Relaxed crystal structures

Sc2NbC2 (C2/c), relaxed in r2SCAN:
{"group": "C2/c", "cell": {"a": 5.598, "b": 9.803, "c": 5.627, "beta": 108}, "sites": [["Sc", "4e", 0, 0.0794, 0.25], ["Sc", "4e", 0, 0.7578, 0.25], ["Nb", "4e", 0, 0.4423, 0.25], ["C", "8f", 0.2337, 0.4203, 0.9967]]}

Y2TaC2 (C2/c), relaxed in r2SCAN:
{"group": "C2/c", "cell": {"a": 5.885, "b": 10.56, "c": 5.831, "beta": 107.1}, "sites": [["Y", "4e", 0, 0.083, 0.25], ["Y", "4e", 0, 0.7595, 0.25], ["Ta", "4e", 0, 0.4504, 0.25], ["C", "8f", 0.2182, 0.425, 0.9978]]}

Y2NbC2 (C2/c), relaxed in r2SCAN:
{"group": "C2/c", "cell": {"a": 5.895, "b": 10.594, "c": 5.863, "beta": 107.4}, "sites": [["Y", "4e", 0, 0.0819, 0.25], ["Y", "4e", 0, 0.7591, 0.25], ["Nb", "4e", 0, 0.4513, 0.25], ["C", "8f", 0.2188, 0.4244, 0.9967]]}

Sc2VC2 (C2/c), relaxed in r2SCAN:
{"group": "C2/c", "cell": {"a": 5.404, "b": 9.761, "c": 5.385, "beta": 107.03}, "sites": [["Sc", "4e", 0, 0.0806, 0.25], ["Sc", "4e", 0, 0.7588, 0.25], ["V", "4e", 0, 0.4537, 0.25], ["C", "8f", 0.223, 0.4206, 1.0002]]}

Sc2WC2 (C2/c), relaxed in PBEsol:
{"group": "C2/c", "cell": {"a": 5.437, "b": 9.645, "c": 5.448, "beta": 107}, "sites": [["Sc", "4e", 0, 0.085, 0.25], ["Sc", "4e", 0, 0.7607, 0.25], ["W", "4e", 0, 0.4492, 0.25], ["C", "8f", 0.2309, 0.4176, 1.0001]]}
